Relaxed structures from a DFT study of Ti on Os's site at the I2 stacking fault on (0001) in Os (P63/mmc)

They can include metastable forms and reference structures, such as a clean host or a free molecule. Learned potentials proposed many of the starting structures, and made any amorphous part.

A guest at one site (Os143Ti), relaxed in r2SCAN:
144
Lattice="8.2144 -4.7426 0 0 9.4852 0 -1.3691 -0.7904 25.9871" pbc="T T T"
Os 6.845 -3.952 2.112
Os 2.737 -1.581 2.111
Os 5.476 -1.582 2.114
Os 1.368 0.79 2.124
Os 4.106 0.791 2.112
Os 6.844 0.79 2.115
Os -0.001 3.161 2.111
Os 2.738 3.161 2.112
Os 5.475 3.161 2.113
Os 1.368 5.533 2.114
Os 4.106 5.532 2.115
Os 0 7.904 2.112
Os 4.107 -2.373 4.273
Os 6.844 -2.371 4.281
Os 0 0 4.272
Os 2.737 0 4.272
Os 5.477 0 4.272
Os 1.368 2.371 4.272
Os 4.107 2.371 4.281
Os 6.843 2.369 4.272
Os -0.001 4.743 4.273
Os 2.738 4.744 4.272
Os 5.474 4.742 4.272
Os 1.369 7.113 4.281
Os 6.845 -3.949 6.433
Os 2.736 -1.583 6.433
Os 5.478 -1.582 6.449
Os 4.108 0.794 6.435
Os 6.846 0.79 6.441
Os -0.003 3.161 6.433
Os 2.741 3.161 6.435
Os 5.475 3.161 6.448
Os 1.369 5.535 6.449
Os 4.108 5.534 6.441
Os 0.003 7.903 6.433
Os 1.37 0.791 6.451
Os 4.108 -2.371 8.578
Os 6.859 -2.378 8.595
Os 0.002 0.001 8.575
Os 2.739 0 8.578
Os 5.478 0.001 8.577
Os 1.37 2.371 8.578
Os 4.096 2.365 8.594
Os 6.847 2.372 8.577
Os 0.001 4.743 8.578
Os 2.74 4.743 8.577
Os 5.478 4.743 8.577
Os 1.37 7.129 8.595
Os 6.803 -3.967 10.749
Os 2.767 -1.61 10.749
Os 5.467 -1.579 10.742
Os 4.142 0.775 10.75
Os 6.839 0.788 10.741
Os -0.011 3.202 10.749
Os 2.742 3.2 10.75
Os 5.48 3.164 10.743
Os 1.367 5.524 10.742
Os 4.102 5.529 10.741
Os -0.034 7.875 10.749
Ti 1.363 0.787 10.786
Os 5.505 -3.146 13.004
Os 1.375 -0.825 13.021
Os 4.093 -0.781 12.989
Os 6.849 -0.814 13.002
Os -0.027 1.603 13.021
Os 2.769 1.599 13.018
Os 5.456 1.596 13.002
Os 1.37 3.936 12.989
Os 4.11 3.927 13.002
Os 6.864 3.963 12.992
Os 0.028 6.341 13.004
Os 2.72 6.339 13.002
Os 4.106 -2.373 15.163
Os 6.842 -2.37 15.168
Os 0 0 15.164
Os 2.736 0 15.164
Os 5.476 0 15.164
Os 1.368 2.37 15.164
Os 4.107 2.371 15.169
Os 6.845 2.37 15.163
Os -0.002 4.742 15.163
Os 2.738 4.742 15.164
Os 5.475 4.743 15.163
Os 1.368 7.111 15.168
Os 5.474 -3.162 17.303
Os 1.368 -0.789 17.308
Os 4.107 -0.79 17.298
Os 6.844 -0.789 17.303
Os 0 1.58 17.308
Os 2.736 1.58 17.309
Os 5.477 1.581 17.302
Os 1.369 3.952 17.298
Os 4.107 3.953 17.302
Os 6.847 3.953 17.297
Os -0.001 6.322 17.303
Os 2.739 6.321 17.303
Os 4.108 -2.37 19.473
Os 6.846 -2.371 19.47
Os -0.001 0 19.475
Os 2.74 0 19.472
Os 5.476 0 19.475
Os 1.37 2.373 19.472
Os 4.109 2.372 19.47
Os 6.847 2.373 19.473
Os 0.001 4.743 19.473
Os 2.738 4.743 19.475
Os 5.478 4.743 19.473
Os 1.37 7.114 19.47
Os 5.477 -3.161 21.633
Os 1.37 -0.79 21.632
Os 4.108 -0.79 21.63
Os 6.846 -0.79 21.631
Os 0.001 1.581 21.632
Os 2.739 1.581 21.634
Os 5.477 1.581 21.63
Os 1.37 3.953 21.63
Os 4.108 3.953 21.63
Os 6.846 3.953 21.631
Os 0.001 6.324 21.633
Os 2.739 6.324 21.631
Os 4.107 -2.371 23.787
Os 6.845 -2.371 23.784
Os 0 0 23.789
Os 2.739 0 23.785
Os 5.476 0 23.788
Os 1.369 2.372 23.785
Os 4.107 2.371 23.784
Os 6.846 2.371 23.786
Os 0 4.743 23.787
Os 2.738 4.742 23.788
Os 5.476 4.743 23.786
Os 1.369 7.113 23.784
Os 5.477 -3.162 25.948
Os 1.369 -0.791 25.944
Os 4.107 -0.79 25.946
Os 6.845 -0.79 25.947
Os 0 1.58 25.944
Os 2.737 1.58 25.949
Os 5.476 1.581 25.946
Os 1.369 3.952 25.946
Os 4.107 3.952 25.946
Os 6.846 3.953 25.943
Os 0 6.324 25.948
Os 2.738 6.323 25.947

A guest at one site (Os143Ti), relaxed in r2SCAN:
144
Lattice="8.2144 -4.7426 0 0 9.4852 0 -1.3691 -0.7904 25.9871" pbc="T T T"
Os 6.845 -3.952 2.115
Os 2.736 -1.581 2.118
Os 5.475 -1.581 2.111
Os 1.369 0.79 2.115
Os 4.107 0.791 2.111
Os 6.845 0.79 2.11
Os -0.001 3.16 2.118
Os 2.738 3.161 2.111
Os 5.477 3.162 2.119
Os 1.368 5.532 2.111
Os 4.106 5.533 2.11
Os -0.001 7.904 2.115
Os 4.105 -2.371 4.277
Os 6.848 -2.364 4.264
Os -0.001 -0.001 4.291
Os 2.742 -0.006 4.265
Os 5.476 0 4.273
Os 1.366 2.378 4.265
Os 4.108 2.372 4.276
Os 6.837 2.369 4.266
Os -0.001 4.74 4.277
Os 2.737 4.742 4.273
Os 5.47 4.737 4.266
Os 1.376 7.112 4.264
Os 6.844 -3.951 6.423
Os 2.729 -1.576 6.447
Os 5.476 -1.581 6.442
Os 1.371 0.792 6.422
Os 4.106 0.792 6.442
Os 6.846 0.79 6.442
Os 0 3.151 6.447
Os 2.739 3.16 6.442
Os 5.487 3.168 6.448
Os 1.368 5.533 6.442
Os 4.108 5.534 6.442
Os 0.001 7.902 6.423
Os 4.107 -2.369 8.582
Os 6.851 -2.362 8.585
Ti 0 0 8.615
Os 2.744 -0.009 8.586
Os 5.477 0.001 8.585
Os 1.364 2.38 8.586
Os 4.11 2.373 8.581
Os 6.837 2.372 8.585
Os 0.002 4.741 8.582
Os 2.739 4.743 8.585
Os 5.473 4.735 8.585
Os 1.38 7.114 8.585
Os 2.72 -1.579 10.739
Os 5.47 -1.596 10.745
Os 4.094 0.802 10.745
Os 6.857 0.79 10.745
Os -0.007 3.145 10.739
Os 2.741 3.144 10.745
Os 5.484 3.166 10.739
Os 1.353 5.535 10.745
Os 4.113 5.543 10.745
Os 6.809 -3.934 10.784
Os 1.4 0.808 10.787
Os -0.002 7.864 10.784
Os 5.475 -3.159 12.994
Os 1.361 -0.781 12.999
Os 4.121 -0.783 13.01
Os 6.841 -0.78 13.007
Os 0.005 1.569 12.999
Os 2.738 1.581 12.992
Os 5.482 1.572 13.008
Os 1.382 3.961 13.01
Os 4.102 3.961 13.008
Os 6.859 3.96 13.002
Os 0.002 6.321 12.994
Os 2.745 6.315 13.007
Os 4.104 -2.37 15.163
Os 6.843 -2.373 15.167
Os -0.001 0 15.166
Os 2.738 0 15.166
Os 5.475 -0.001 15.16
Os 1.369 2.371 15.166
Os 4.108 2.372 15.164
Os 6.846 2.37 15.166
Os -0.001 4.74 15.163
Os 2.737 4.742 15.16
Os 5.476 4.743 15.166
Os 1.366 7.112 15.167
Os 5.476 -3.161 17.302
Os 1.37 -0.792 17.303
Os 4.107 -0.79 17.307
Os 6.844 -0.791 17.305
Os -0.001 1.582 17.303
Os 2.738 1.581 17.3
Os 5.476 1.581 17.304
Os 1.37 3.951 17.307
Os 4.107 3.952 17.304
Os 6.844 3.951 17.304
Os 0 6.323 17.302
Os 2.737 6.323 17.305
Os 4.108 -2.371 19.471
Os 6.846 -2.372 19.474
Os 0 0 19.47
Os 2.738 0.002 19.471
Os 5.478 0 19.467
Os 1.371 2.371 19.471
Os 4.109 2.373 19.473
Os 6.847 2.372 19.473
Os 0.001 4.742 19.471
Os 2.739 4.744 19.467
Os 5.478 4.744 19.473
Os 1.369 7.115 19.474
Os 5.477 -3.16 21.629
Os 1.37 -0.791 21.63
Os 4.108 -0.79 21.632
Os 6.846 -0.791 21.63
Os 0 1.582 21.63
Os 2.74 1.582 21.628
Os 5.477 1.581 21.63
Os 1.37 3.952 21.632
Os 4.107 3.952 21.63
Os 6.846 3.952 21.636
Os 0.002 6.323 21.629
Os 2.738 6.324 21.63
Os 4.107 -2.371 23.785
Os 6.845 -2.372 23.788
Os 0 0 23.782
Os 2.738 0.001 23.785
Os 5.477 0 23.783
Os 1.37 2.371 23.785
Os 4.108 2.372 23.788
Os 6.846 2.372 23.783
Os 0 4.742 23.785
Os 2.738 4.743 23.783
Os 5.477 4.743 23.783
Os 1.368 7.114 23.788
Os 5.477 -3.161 25.942
Os 1.368 -0.792 25.943
Os 4.107 -0.79 25.947
Os 6.845 -0.791 25.945
Os -0.002 1.581 25.943
Os 2.739 1.581 25.944
Os 5.475 1.582 25.943
Os 1.369 3.952 25.947
Os 4.108 3.951 25.943
Os 0.001 6.324 25.942
Os 2.737 6.324 25.945
Os 6.845 3.952 25.955

A guest at one site (Os143Ti), relaxed in r2SCAN:
144
Lattice="8.2144 -4.7426 0 0 9.4852 0 -1.3691 -0.7904 25.9871" pbc="T T T"
Os 6.841 -3.947 2.107
Os 2.734 -1.587 2.106
Os 5.476 -1.582 2.114
Os 1.368 0.79 2.13
Os 4.11 0.796 2.107
Os 6.844 0.79 2.112
Os -0.008 3.161 2.106
Os 2.744 3.162 2.107
Os 5.475 3.161 2.113
Os 1.368 5.533 2.114
Os 4.106 5.532 2.112
Os 0.002 7.898 2.107
Os 4.108 -2.369 4.273
Os 6.85 -2.375 4.28
Os -0.007 -0.004 4.254
Os 2.742 -0.004 4.255
Os 5.473 -0.004 4.273
Os 1.368 2.377 4.255
Os 4.1 2.367 4.28
Os 6.842 2.375 4.273
Os 0.002 4.742 4.273
Os 2.733 4.742 4.273
Os 5.478 4.738 4.273
Os 1.369 7.12 4.28
Os 6.837 -3.944 6.444
Os 2.736 -1.594 6.445
Os 5.476 -1.581 6.445
Os 4.116 0.799 6.444
Os 6.846 0.791 6.446
Os -0.013 3.167 6.445
Os 2.75 3.165 6.444
Os 5.476 3.162 6.446
Os 1.369 5.533 6.445
Os 4.108 5.533 6.446
Os 0.003 7.893 6.444
Ti 1.371 0.792 6.45
Os 4.11 -2.369 8.587
Os 6.854 -2.375 8.581
Os -0.002 -0.001 8.602
Os 2.741 -0.001 8.601
Os 5.476 -0.002 8.588
Os 1.37 2.374 8.601
Os 4.101 2.368 8.582
Os 6.845 2.374 8.588
Os 0.003 4.744 8.587
Os 2.737 4.744 8.588
Os 5.478 4.741 8.588
Os 1.37 7.123 8.581
Os 5.469 -1.58 10.743
Os 1.364 0.788 10.718
Os 5.477 3.162 10.746
Os 1.366 5.526 10.743
Os 6.834 -3.958 10.761
Os 2.742 -1.587 10.762
Os 4.112 0.783 10.761
Os 6.84 0.787 10.75
Os -0.004 3.168 10.762
Os 2.735 3.17 10.761
Os 4.102 5.53 10.75
Os -0.011 7.898 10.761
Os 5.486 -3.16 13.002
Os 1.373 -0.797 13.008
Os 4.107 -0.787 12.999
Os 6.854 -0.791 13.001
Os -0.003 1.587 13.008
Os 2.749 1.587 13.008
Os 5.474 1.582 12.999
Os 4.107 3.95 12.999
Os 1.372 3.951 12.999
Os 6.854 3.957 13.001
Os 0.006 6.331 13.002
Os 2.741 6.331 13.001
Os 4.106 -2.372 15.165
Os 6.844 -2.372 15.164
Os 0 0 15.164
Os 2.736 0 15.162
Os 5.476 -0.001 15.165
Os 1.368 2.37 15.162
Os 4.107 2.371 15.164
Os 6.844 2.37 15.164
Os -0.002 4.742 15.165
Os 2.738 4.743 15.165
Os 5.475 4.743 15.164
Os 1.368 7.113 15.164
Os 5.476 -3.162 17.304
Os 1.369 -0.791 17.304
Os 4.107 -0.791 17.302
Os 6.844 -0.79 17.303
Os 0 1.581 17.304
Os 2.737 1.58 17.304
Os 5.477 1.58 17.303
Os 1.369 3.952 17.302
Os 4.107 3.953 17.303
Os 6.845 3.952 17.302
Os -0.001 6.323 17.304
Os 2.738 6.322 17.303
Os 4.108 -2.37 19.471
Os 6.846 -2.371 19.47
Os 0.001 0 19.475
Os 2.739 0.001 19.47
Os 5.476 0 19.472
Os 1.37 2.372 19.47
Os 4.109 2.372 19.469
Os 6.847 2.372 19.47
Os 0.001 4.743 19.471
Os 2.738 4.743 19.472
Os 5.478 4.744 19.47
Os 1.37 7.114 19.47
Os 5.476 -3.161 21.63
Os 1.37 -0.79 21.629
Os 4.108 -0.79 21.629
Os 6.846 -0.789 21.629
Os 0 1.582 21.629
Os 2.739 1.582 21.631
Os 5.477 1.582 21.629
Os 1.37 3.953 21.629
Os 4.108 3.953 21.629
Os 6.846 3.953 21.628
Os 0.001 6.323 21.63
Os 2.739 6.324 21.629
Os 4.107 -2.371 23.784
Os 6.844 -2.372 23.782
Os 0.001 0 23.791
Os 2.738 0.002 23.782
Os 5.476 0 23.786
Os 1.37 2.37 23.782
Os 4.107 2.371 23.783
Os 6.847 2.372 23.783
Os 0 4.743 23.784
Os 2.738 4.743 23.786
Os 5.478 4.744 23.783
Os 1.368 7.113 23.782
Os 5.476 -3.162 25.948
Os 1.369 -0.791 25.946
Os 4.107 -0.791 25.943
Os 6.845 -0.789 25.943
Os 0 1.581 25.946
Os 2.738 1.581 25.948
Os 5.476 1.581 25.943
Os 1.369 3.953 25.943
Os 4.107 3.952 25.943
Os 6.845 3.952 25.945
Os 0 6.324 25.948
Os 2.739 6.323 25.943

A guest at one site (Os143Ti), relaxed in r2SCAN:
144
Lattice="8.2144 -4.7426 0 0 9.4852 0 -1.3691 -0.7904 25.9871" pbc="T T T"
Os 6.836 -3.944 2.116
Os 2.735 -1.594 2.116
Os 5.475 -1.581 2.115
Ti 1.37 0.791 2.12
Os 4.115 0.797 2.116
Os 6.844 0.79 2.115
Os -0.013 3.166 2.116
Os 2.748 3.165 2.116
Os 5.476 3.162 2.115
Os 1.368 5.532 2.115
Os 4.107 5.532 2.115
Os 0.002 7.892 2.116
Os 4.107 -2.37 4.279
Os 6.852 -2.376 4.271
Os -0.006 -0.004 4.298
Os 2.741 -0.004 4.296
Os 5.474 -0.003 4.28
Os 1.367 2.376 4.296
Os 4.099 2.367 4.27
Os 6.843 2.374 4.279
Os 0.002 4.742 4.279
Os 2.734 4.742 4.28
Os 5.477 4.739 4.279
Os 1.369 7.121 4.271
Os 5.478 -1.582 6.444
Os 1.369 0.791 6.43
Os 6.846 0.791 6.449
Os 5.475 3.161 6.446
Os 1.369 5.535 6.444
Os 4.108 5.533 6.449
Os 6.842 -3.946 6.454
Os 2.735 -1.587 6.455
Os 4.11 0.797 6.454
Os -0.007 3.162 6.455
Os 2.745 3.161 6.454
Os 0.004 7.898 6.454
Os 4.109 -2.371 8.588
Os 6.847 -2.371 8.585
Os 0.001 0.001 8.587
Os 2.738 0.001 8.588
Os 5.478 0 8.589
Os 1.37 2.371 8.588
Os 4.108 2.371 8.586
Os 6.846 2.372 8.588
Os 0.001 4.744 8.588
Os 2.739 4.744 8.589
Os 5.477 4.743 8.588
Os 1.37 7.115 8.585
Os 5.468 -1.578 10.749
Os 1.363 0.787 10.735
Os 6.839 0.787 10.746
Os 1.367 5.524 10.749
Os 4.101 5.529 10.746
Os 6.843 -3.959 10.752
Os 2.738 -1.582 10.753
Os 4.105 0.783 10.752
Os -0.001 3.162 10.753
Os 2.731 3.164 10.752
Os 5.477 3.162 10.751
Os -0.007 7.906 10.752
Os 5.485 -3.157 13.004
Os 1.377 -0.795 13.003
Os 4.109 -0.79 12.997
Os 6.852 -0.794 13.001
Os 0 1.591 13.003
Os 2.746 1.585 13.004
Os 5.476 1.588 13
Os 4.114 3.948 13
Os 1.37 3.954 12.997
Os 6.846 3.953 12.998
Os 0.008 6.329 13.004
Os 2.739 6.331 13.001
Os 4.106 -2.372 15.161
Os 6.844 -2.372 15.161
Os 0 0 15.164
Os 2.737 0.001 15.162
Os 5.475 -0.001 15.162
Os 1.369 2.37 15.162
Os 4.106 2.371 15.161
Os 6.846 2.37 15.161
Os -0.001 4.742 15.161
Os 2.737 4.742 15.162
Os 5.475 4.743 15.161
Os 1.368 7.114 15.161
Os 5.476 -3.162 17.303
Os 1.368 -0.79 17.301
Os 4.107 -0.791 17.3
Os 6.844 -0.79 17.301
Os 0 1.58 17.301
Os 2.738 1.581 17.304
Os 5.477 1.58 17.301
Os 1.369 3.952 17.3
Os 4.107 3.953 17.301
Os 6.846 3.952 17.298
Os -0.001 6.323 17.303
Os 2.738 6.322 17.301
Os 4.108 -2.371 19.468
Os 6.845 -2.372 19.465
Os 0.001 0.001 19.479
Os 2.738 0.002 19.467
Os 5.477 0.001 19.471
Os 1.371 2.37 19.467
Os 4.108 2.372 19.466
Os 6.848 2.372 19.467
Os 0.001 4.743 19.468
Os 2.739 4.743 19.471
Os 5.478 4.745 19.467
Os 1.369 7.114 19.465
Os 5.477 -3.161 21.632
Os 1.37 -0.79 21.629
Os 4.109 -0.79 21.626
Os 6.846 -0.789 21.626
Os 0.001 1.582 21.629
Os 2.739 1.581 21.632
Os 5.477 1.581 21.626
Os 1.37 3.953 21.626
Os 4.107 3.952 21.626
Os 6.846 3.953 21.629
Os 0.001 6.323 21.632
Os 2.74 6.323 21.626
Os 4.108 -2.372 23.786
Os 6.838 -2.372 23.776
Os 0.001 0 23.8
Os 2.742 0.007 23.776
Os 5.476 0 23.784
Os 1.376 2.371 23.776
Os 4.107 2.371 23.785
Os 6.85 2.365 23.776
Os 0 4.744 23.786
Os 2.738 4.743 23.784
Os 5.473 4.749 23.776
Os 1.365 7.108 23.776
Os 2.739 -3.16 25.944
Os 1.373 -0.794 25.927
Os 4.106 -0.793 25.943
Os -0.001 1.586 25.927
Os 5.475 1.584 25.943
Os 4.109 3.949 25.943
Os 6.84 3.949 25.925
Os -1.367 3.952 25.944
Os 1.366 3.952 25.943
Os 5.483 -3.166 25.952
Os 2.731 1.576 25.953
Os 0 6.332 25.952

A guest at one site (Os143Ti), relaxed in r2SCAN:
144
Lattice="8.2144 -4.7426 0 0 9.4852 0 -1.3691 -0.7904 25.9871" pbc="T T T"
Os 6.839 -3.949 2.135
Os 2.731 -1.578 2.11
Os 5.474 -1.584 2.119
Os 1.374 0.793 2.137
Os 4.104 0.794 2.12
Os 6.848 0.79 2.12
Os -0.001 3.154 2.11
Os 2.739 3.158 2.12
Os 5.482 3.165 2.11
Os 1.365 5.533 2.119
Os 4.108 5.535 2.12
Os 0 7.898 2.135
Os 4.105 -2.371 4.276
Os 6.848 -2.365 4.287
Os -0.001 -0.001 4.26
Os 2.741 -0.007 4.286
Os 5.475 0 4.279
Os 1.365 2.378 4.286
Os 4.107 2.371 4.277
Os 6.837 2.371 4.286
Os -0.001 4.741 4.276
Os 2.737 4.742 4.279
Os 5.471 4.736 4.286
Os 1.376 7.113 4.287
Os 6.846 -3.952 6.447
Os 2.738 -1.581 6.443
Os 5.476 -1.579 6.448
Os 1.369 0.79 6.447
Os 4.109 0.791 6.448
Os 6.845 0.79 6.448
Os 0 3.161 6.443
Os 2.739 3.163 6.448
Os 5.477 3.162 6.443
Os 1.37 5.532 6.448
Os 4.107 5.533 6.448
Os 0.001 7.904 6.447
Os 4.107 -2.37 8.587
Os 6.847 -2.37 8.589
Os 0 0 8.58
Os 2.739 -0.001 8.589
Os 5.477 0.001 8.586
Os 1.369 2.372 8.589
Os 4.109 2.372 8.588
Os 6.845 2.373 8.588
Os 0.001 4.742 8.587
Os 2.739 4.743 8.586
Os 5.478 4.741 8.588
Os 1.371 7.115 8.589
Os 6.838 -3.95 10.749
Os 2.732 -1.584 10.745
Os 5.472 -1.585 10.746
Os 4.102 0.79 10.747
Os 6.843 0.789 10.748
Os -0.006 3.157 10.745
Os 2.735 3.158 10.747
Os 5.471 3.159 10.746
Os 1.364 5.532 10.746
Os 4.105 5.532 10.748
Os -0.002 7.897 10.749
Os 1.367 0.789 10.751
Os 5.479 -3.158 12.998
Os 1.372 -0.788 12.999
Os 4.113 -0.787 13.002
Os 6.848 -0.785 13.001
Os 0.004 1.582 12.999
Os 2.74 1.582 12.997
Os 5.481 1.581 12.999
Os 1.375 3.955 13.002
Os 4.11 3.956 12.999
Os 6.851 3.956 13.008
Os 0.005 6.324 12.998
Os 2.744 6.323 13.001
Os 4.105 -2.372 15.161
Os 6.844 -2.372 15.162
Os -0.001 -0.001 15.16
Os 2.737 0 15.161
Os 5.475 -0.001 15.16
Os 1.368 2.37 15.161
Os 4.107 2.371 15.162
Os 6.845 2.371 15.159
Os -0.001 4.741 15.161
Os 2.737 4.742 15.16
Os 5.476 4.742 15.159
Os 1.368 7.113 15.162
Os 5.477 -3.161 17.298
Os 1.368 -0.792 17.298
Os 4.107 -0.79 17.301
Os 6.845 -0.791 17.3
Os -0.002 1.581 17.298
Os 2.738 1.581 17.299
Os 5.475 1.581 17.298
Os 1.369 3.952 17.301
Os 4.107 3.951 17.298
Os 6.845 3.952 17.309
Os 0.001 6.323 17.298
Os 2.737 6.324 17.3
Os 4.107 -2.37 19.467
Os 6.846 -2.372 19.472
Os 0.002 0.001 19.469
Os 2.739 0.001 19.466
Os 5.477 0 19.466
Os 1.371 2.372 19.466
Os 4.11 2.373 19.472
Os 6.846 2.371 19.469
Os 0.001 4.742 19.467
Os 2.739 4.743 19.466
Os 5.476 4.744 19.469
Os 1.369 7.115 19.472
Os 5.48 -3.155 21.621
Os 1.374 -0.796 21.621
Os 4.108 -0.79 21.626
Os 6.846 -0.791 21.631
Os -0.002 1.588 21.621
Os 2.739 1.582 21.63
Os 5.47 1.58 21.622
Os 4.104 3.947 21.622
Os 1.37 3.953 21.626
Os 6.846 3.953 21.644
Os 0.008 6.323 21.621
Os 2.738 6.325 21.631
Os 4.106 -2.373 23.783
Os 6.845 -2.379 23.791
Os 0.004 0.003 23.765
Os 2.737 0.003 23.783
Os 5.479 0 23.783
Os 1.371 2.369 23.783
Os 4.115 2.376 23.791
Os 6.847 2.367 23.767
Os -0.002 4.743 23.783
Os 2.74 4.745 23.783
Os 5.473 4.746 23.767
Os 1.362 7.118 23.791
Os 5.478 -3.148 25.947
Os 1.378 -0.799 25.947
Os 4.107 -0.79 25.947
Os 6.846 -0.79 25.947
Os -0.003 1.593 25.947
Os 2.737 1.58 25.946
Os 5.465 1.577 25.947
Os 4.098 3.944 25.947
Os 1.369 3.952 25.947
Os 0.013 6.318 25.947
Os 2.739 6.323 25.947
Ti 6.843 3.951 25.953
